Relaxed surfaces of MgCo6Si6 (P6/mmm)

Miller indices refer to the conventional cell with roughly a = 4.9 Å, c = 7.5 Å. A slab's termination, or an adsorbate's site, needn't be the most stable one. Unless it was free, the lattice is the bulk crystal's, which may come from another functional.

A (10-10) slab (18 Co, 3 Mg and 18 Si atoms), relaxed in r2SCAN with the first 13 atoms held:
39
Lattice="4.8557 0 0 0 7.3951 0 0 0 25.5337" pbc="T T F"
Mg 2.428 0 11.365
Co 0 1.849 11.365
Si 2.428 2.528 11.365
Si 2.428 4.867 11.365
Co 0 5.546 11.365
Si 0 0 12.767
Si 0 3.698 12.767
Co 1.214 1.849 13.468
Co 3.642 1.849 13.468
Co 1.214 5.546 13.468
Co 3.642 5.546 13.468
Si 2.428 0 14.169
Si 2.428 3.698 14.169
Mg 0 0 6.667
Co 2.428 1.804 7.141
Co 2.428 5.591 7.141
Si 0 2.498 7.371
Si 0 4.897 7.371
Si 2.428 0 8.433
Si 2.428 3.698 8.404
Co 1.238 1.853 9.3
Co 3.618 1.853 9.3
Co 1.238 5.542 9.3
Co 3.618 5.542 9.3
Si 0 0 9.891
Si 0 3.698 9.936
Mg 0 0 15.549
Si 0 2.532 15.479
Si 0 4.864 15.479
Co 2.428 1.856 15.586
Co 2.428 5.539 15.586
Si 2.428 0 17.227
Si 2.428 3.698 17.151
Co 1.15 1.835 17.556
Co 3.706 1.835 17.556
Co 1.15 5.56 17.556
Co 3.706 5.56 17.556
Si 0 3.698 18.01
Si 0 0 18.25

A (10-11) slab (36 Co, 6 Mg and 36 Si atoms), relaxed in r2SCAN with the first 32 atoms held:
78
Lattice="8.8467 0 0 -2.6651 9.3385 0 0 0 25.2864" pbc="T T F"
Si 1.758 3.027 10.206
Si 0.426 7.696 10.206
Mg 6.182 1.764 10.815
Mg 4.849 6.433 10.815
Si 1.758 0.502 11.425
Si 0.426 5.171 11.425
Co 3.303 2.205 11.729
Co 2.637 4.54 11.729
Co 7.061 4.54 11.73
Co 1.971 6.874 11.729
Co 1.304 9.209 11.729
Co 5.729 9.209 11.73
Si 4.849 3.909 12.034
Si 3.516 8.578 12.034
Si -0.552 2.367 12.065
Si -1.885 7.036 12.065
Si 1.403 2.925 13.221
Si 0.071 7.595 13.221
Si 4.849 1.384 13.252
Si 3.516 6.053 13.252
Co 2.637 0.753 13.557
Co 7.061 0.753 13.557
Co 6.395 3.087 13.557
Co 1.304 5.422 13.557
Co 5.729 5.422 13.557
Co 5.062 7.757 13.557
Si 0.426 0.121 13.862
Si -0.907 4.791 13.862
Mg 3.516 3.528 14.471
Mg 2.184 8.198 14.471
Si 7.94 2.266 15.08
Si 6.607 6.935 15.08
Mg 5.868 9.271 7.202
Si 3.107 3.449 7.833
Si 1.881 8.094 7.804
Co 0.99 2.763 8.091
Co -0.312 7.52 8.088
Co 6.021 0.532 8.245
Co 4.078 7.416 8.234
Si 7.538 2.273 8.298
Co 5.246 2.678 8.255
Co 4.546 5.181 8.257
Si 6.287 6.737 8.286
Si 1.953 0.566 8.496
Si 0.584 5.204 8.474
Si 6.26 4.312 9.42
Si 4.02 1.123 9.537
Si 2.664 5.837 9.517
Si 4.854 8.966 9.643
Co 0.188 1.337 9.929
Co -0.442 3.65 9.928
Co -1.115 6.008 9.92
Co -1.799 8.305 9.916
Co 2.645 8.323 9.93
Co 4.005 3.67 9.96
Co 4.361 6.292 15.327
Co 5.72 1.639 15.357
Co 1.318 1.657 15.371
Co 0.634 3.954 15.366
Co -0.039 6.311 15.359
Co -0.669 8.624 15.357
Si 3.511 0.996 15.643
Si 4.345 8.839 15.749
Si 5.701 4.125 15.769
Si 2.105 5.649 15.866
Si 0.231 0.058 16.79
Si -1.065 4.758 16.812
Co 5.01 0.091 17.041
Si 2.078 3.225 17.001
Co 3.82 4.781 17.029
Co 3.119 7.283 17.032
Si 0.827 7.689 16.989
Co 4.288 2.545 17.052
Co -0.169 2.442 17.198
Co -1.471 7.198 17.196
Si 6.484 1.868 17.482
Si 5.258 6.513 17.454
Mg 2.497 0.691 18.084

A (20-21) slab (36 Co, 6 Mg and 36 Si atoms), relaxed in r2SCAN with the first 28 atoms held:
78
Lattice="4.8557 0 0 2.4278 15.3763 0 0 0 26.1174" pbc="T T F"
Si 4.856 2.79 10.868
Mg 4.856 14.226 11.205
Si 2.428 10.286 11.542
Co 4.856 0.629 11.711
Co 3.642 8.317 11.711
Co 6.07 8.317 11.711
Si 2.428 1.281 11.896
Si 4.856 6.346 11.879
Si 2.428 3.532 12.536
Si 2.428 13.843 12.553
Co 4.856 4.184 12.721
Co 3.642 11.873 12.721
Co 6.07 11.873 12.721
Si 4.856 9.903 12.89
Mg 2.428 5.963 13.227
Si 4.856 2.023 13.564
Co 1.214 0.054 13.733
Co 3.642 0.054 13.733
Co 4.856 7.742 13.733
Si 2.428 8.395 13.919
Si 4.856 13.46 13.901
Si 4.856 5.58 14.575
Si 2.428 10.645 14.558
Co 1.214 3.609 14.744
Co 3.642 3.609 14.744
Co 4.856 11.298 14.744
Si 2.428 1.64 14.913
Mg 2.428 13.076 15.25
Mg 2.427 15.166 7.223
Mg 4.855 6.93 7.357
Co 2.428 1.728 7.663
Co 3.727 9.393 7.817
Co 5.983 9.394 7.817
Si 4.855 11.361 7.784
Si 2.428 7.581 7.886
Si 4.856 2.329 8.043
Si 2.427 11.124 8.549
Si 4.855 15.028 8.47
Co 2.428 5.448 8.604
Co 3.69 13.083 8.713
Co 6.02 13.082 8.714
Si 4.855 4.659 8.755
Si 2.429 3.217 9.396
Co 1.237 1.216 9.749
Co 3.619 1.215 9.749
Co 2.427 8.991 9.737
Si 4.855 9.342 9.903
Si 2.428 14.625 9.871
Si 2.429 6.782 10.415
Si 4.855 11.692 10.569
Co 2.428 12.397 10.635
Co 1.244 4.757 10.73
Co 3.612 4.757 10.73
Si 4.857 9.104 15.608
Co 1.247 7.147 15.711
Co 3.609 7.148 15.711
Co 4.856 14.879 15.795
Si 4.856 0.216 15.895
Si 2.427 5.137 16.045
Si 4.856 2.575 16.545
Co 2.429 2.931 16.718
Co 3.613 10.699 16.696
Co 6.1 10.7 16.695
Si 4.856 12.618 16.772
Si 2.426 8.69 17.013
Si 4.856 7.301 17.689
Co 3.578 14.264 17.681
Co 6.135 14.264 17.68
Co 2.428 6.488 17.847
Si 2.428 0.8 17.907
Si 2.429 12.252 17.988
Si 4.856 9.711 18.423
Co 1.133 2.54 18.638
Co 3.723 2.539 18.638
Si 2.428 4.357 18.566
Si 4.856 0.577 18.659
Co 2.428 10.1 18.748
Mg 4.856 5.012 19.077

A (11-21) slab (30 Co, 5 Mg and 30 Si atoms), relaxed in r2SCAN with the first 25 atoms held:
65
Lattice="8.4103 0 0 4.2051 7.7834 0 0 0 25.277" pbc="T T F"
Co 4.205 3.755 10.62
Co 6.308 7.647 10.62
Co 10.513 7.647 10.62
Si 5.607 5.511 11.197
Mg 8.41 5.511 11.197
Si 11.214 5.511 11.197
Co 2.103 3.376 11.773
Co 6.308 3.376 11.773
Co 4.205 7.268 11.774
Si 4.205 0.13 11.985
Si 1.402 1.241 12.35
Si 7.009 1.241 12.35
Si 4.205 2.352 12.715
Co 8.41 2.997 12.927
Co 6.308 6.89 12.927
Co 10.513 6.89 12.927
Mg 4.205 4.754 13.504
Si 7.009 4.754 13.504
Si 9.812 4.754 13.504
Co 2.103 2.619 14.08
Co 6.308 2.619 14.08
Co 8.41 6.511 14.08
Si 4.205 7.156 14.292
Si 2.803 0.484 14.657
Si 5.607 0.484 14.657
Mg 4.205 7.28 7.226
Co 5.828 5.055 7.281
Co 10.993 5.055 7.281
Si 4.205 0.98 7.497
Si 1.828 2.988 7.496
Si 6.582 2.988 7.496
Co 8.41 4.726 8.218
Co 2.147 0.833 8.261
Co 6.263 0.833 8.261
Si 4.205 4.426 8.523
Co 8.41 2.314 8.573
Si 6.929 6.405 8.65
Si 9.891 6.405 8.65
Co 6.5 4.14 9.522
Co 10.321 4.14 9.522
Co 4.205 0.207 9.598
Si 8.41 0.52 9.797
Si 2.815 2.025 10.031
Si 5.595 2.025 10.031
Si 8.41 3.091 10.595
Si 8.41 1.595 15.01
Co 4.205 2.309 15.117
Co 6.296 6.138 15.21
Co 10.524 6.138 15.21
Mg 8.41 4.069 15.786
Si 2.807 3.968 15.93
Si 5.603 3.968 15.93
Co 4.205 5.741 16.256
Co 2.143 1.784 16.43
Co 6.267 1.784 16.43
Si 8.41 6.513 16.544
Si 4.205 1.096 17.02
Si 5.541 7.457 17.052
Si 11.279 7.457 17.052
Co 8.41 1.619 17.439
Co 6.506 5.348 17.46
Co 10.315 5.348 17.46
Si 6.977 3.285 18.021
Si 9.844 3.285 18.021
Mg 4.205 4.986 18.628

A (11-22) slab (36 Co, 6 Mg and 36 Si atoms), relaxed in r2SCAN with the first 28 atoms held:
78
Lattice="8.4103 0 0 0 8.8467 0 0 0 26.4972" pbc="T T F"
Co 0 0.638 11.219
Co 4.205 5.062 11.219
Si 0 5.63 11.592
Si 1.402 2.184 12.234
Mg 4.205 2.184 12.234
Si 7.009 2.184 12.234
Co 2.103 4.396 12.234
Co 6.308 4.396 12.234
Si 2.803 6.607 12.234
Si 5.607 6.607 12.234
Co 2.103 8.819 12.234
Co 6.308 8.819 12.234
Si 0 7.585 12.876
Co 0 3.73 13.249
Co 4.205 8.152 13.248
Si 4.205 4.297 13.621
Mg 0 0.851 14.263
Si 2.803 0.851 14.263
Si 5.607 0.851 14.263
Co 2.103 3.063 14.264
Co 6.308 3.063 14.264
Si 1.402 5.275 14.263
Si 7.009 5.275 14.263
Co 2.103 7.486 14.263
Co 6.308 7.486 14.263
Si 4.205 6.253 14.905
Co 4.205 2.397 15.278
Co 0 6.82 15.278
Mg 4.205 3.66 7.406
Co 0 3.47 7.504
Si 0 8.008 7.735
Si 1.591 4.965 8.092
Si 6.82 4.965 8.092
Si 2.742 0.517 8.174
Si 5.669 0.517 8.174
Co 2.135 7.19 8.196
Co 6.275 7.19 8.196
Co 1.948 2.707 8.267
Co 6.462 2.707 8.267
Si 0 1.32 8.809
Co 4.205 1.872 9.236
Co 0 6.333 9.244
Si 4.205 6.808 9.521
Mg 0 3.551 10.132
Si 2.875 3.566 10.124
Si 5.535 3.566 10.124
Co 2.091 1.357 10.245
Co 6.32 1.357 10.245
Co 2.091 5.746 10.218
Co 6.319 5.746 10.218
Si 1.424 7.965 10.18
Si 6.986 7.965 10.18
Si 4.205 0.02 10.798
Si 0 3.016 15.699
Co 2.115 1.679 16.253
Co 6.296 1.679 16.253
Si 2.781 3.917 16.317
Si 5.629 3.917 16.317
Co 2.114 6.136 16.279
Co 6.296 6.136 16.279
Si 1.33 8.316 16.374
Mg 4.205 8.331 16.365
Si 7.08 8.316 16.374
Si 0 5.074 16.976
Co 0 1.163 17.261
Co 4.205 5.549 17.253
Si 4.205 1.716 17.688
Co 2.257 0.329 18.23
Co 6.153 0.329 18.23
Si 1.464 2.518 18.323
Si 6.947 2.518 18.323
Co 2.07 4.692 18.301
Co 6.34 4.692 18.301
Si 2.614 6.917 18.406
Si 5.796 6.917 18.406
Si 4.205 3.874 18.762
Co 4.205 8.412 18.993
Mg 0 8.222 19.091

A (21-30) slab (42 Co, 7 Mg and 42 Si atoms), relaxed in r2SCAN with the first 32 atoms held:
91
Lattice="7.3951 0 0 0 12.8469 0 0 0 24.9159" pbc="T T F"
Co 1.849 5.047 10.604
Co 5.546 5.047 10.604
Co 1.849 11.47 10.604
Co 5.546 11.47 10.604
Si 0 3.671 10.869
Si 3.698 3.671 10.869
Mg 0 0.918 11.398
Si 2.528 0.918 11.398
Si 4.867 0.918 11.398
Co 1.849 7.341 11.398
Co 5.546 7.341 11.398
Si 0 11.012 11.928
Si 3.698 11.012 11.928
Co 1.849 3.212 12.193
Co 5.546 3.212 12.193
Co 1.849 9.635 12.193
Co 5.546 9.635 12.193
Si 0 8.259 12.458
Si 3.698 8.259 12.458
Mg 0 5.506 12.988
Si 2.528 5.506 12.988
Si 4.867 5.506 12.988
Co 1.849 11.929 12.988
Co 5.546 11.929 12.988
Si 0 2.753 13.518
Si 3.698 2.753 13.518
Co 1.849 1.376 13.782
Co 5.546 1.376 13.782
Co 1.849 7.8 13.782
Co 5.546 7.8 13.782
Si 0 0 14.047
Si 3.698 0 14.047
Si 0 10.033 7.335
Co 1.799 2.577 7.525
Co 5.596 2.577 7.525
Si 3.698 10.006 7.508
Co 1.849 8.739 7.647
Co 5.546 8.739 7.647
Mg 0 4.611 7.804
Si 0 7.469 7.759
Si 3.698 7.452 7.919
Co 1.835 10.95 8.295
Co 5.56 10.95 8.295
Si 2.511 4.489 8.445
Si 4.884 4.489 8.445
Si 3.698 1.771 8.536
Si 0 1.799 8.59
Co 1.812 6.678 8.845
Co 5.583 6.678 8.845
Si 0 12.055 9.045
Co 1.845 0.5 9.124
Co 5.551 0.5 9.124
Si 3.698 12.047 9.102
Co 1.855 2.698 9.878
Co 5.54 2.698 9.878
Mg 0 9.242 9.917
Si 2.534 9.235 9.915
Si 4.861 9.235 9.915
Si 0 6.372 10.286
Si 3.698 6.417 10.321
Co 1.873 3.675 14.54
Co 5.523 3.675 14.54
Si 2.522 10.128 14.526
Si 4.873 10.128 14.526
Mg 0 10.182 14.624
Si 3.698 7.296 15.117
Si 0 7.292 15.205
Co 1.847 5.906 15.289
Co 5.548 5.906 15.289
Co 1.845 12.363 15.337
Co 5.55 12.363 15.337
Si 0 4.427 15.641
Si 3.698 4.446 15.796
Si 1.949 1.875 15.999
Si 5.446 1.875 15.999
Co 1.853 8.175 16.296
Co 5.542 8.175 16.296
Co 1.783 10.555 16.822
Co 5.612 10.555 16.822
Si 3.698 12.015 16.814
Si 3.698 9.374 16.866
Si 0 12.145 16.887
Co 1.763 4.008 16.961
Co 5.632 4.008 16.961
Si 0 9.173 17.151
Co 1.874 0.344 17.542
Co 5.521 0.344 17.542
Si 2.497 6.216 17.466
Si 4.898 6.216 17.466
Mg 0 2.251 18.022
Mg 0 5.558 18.162
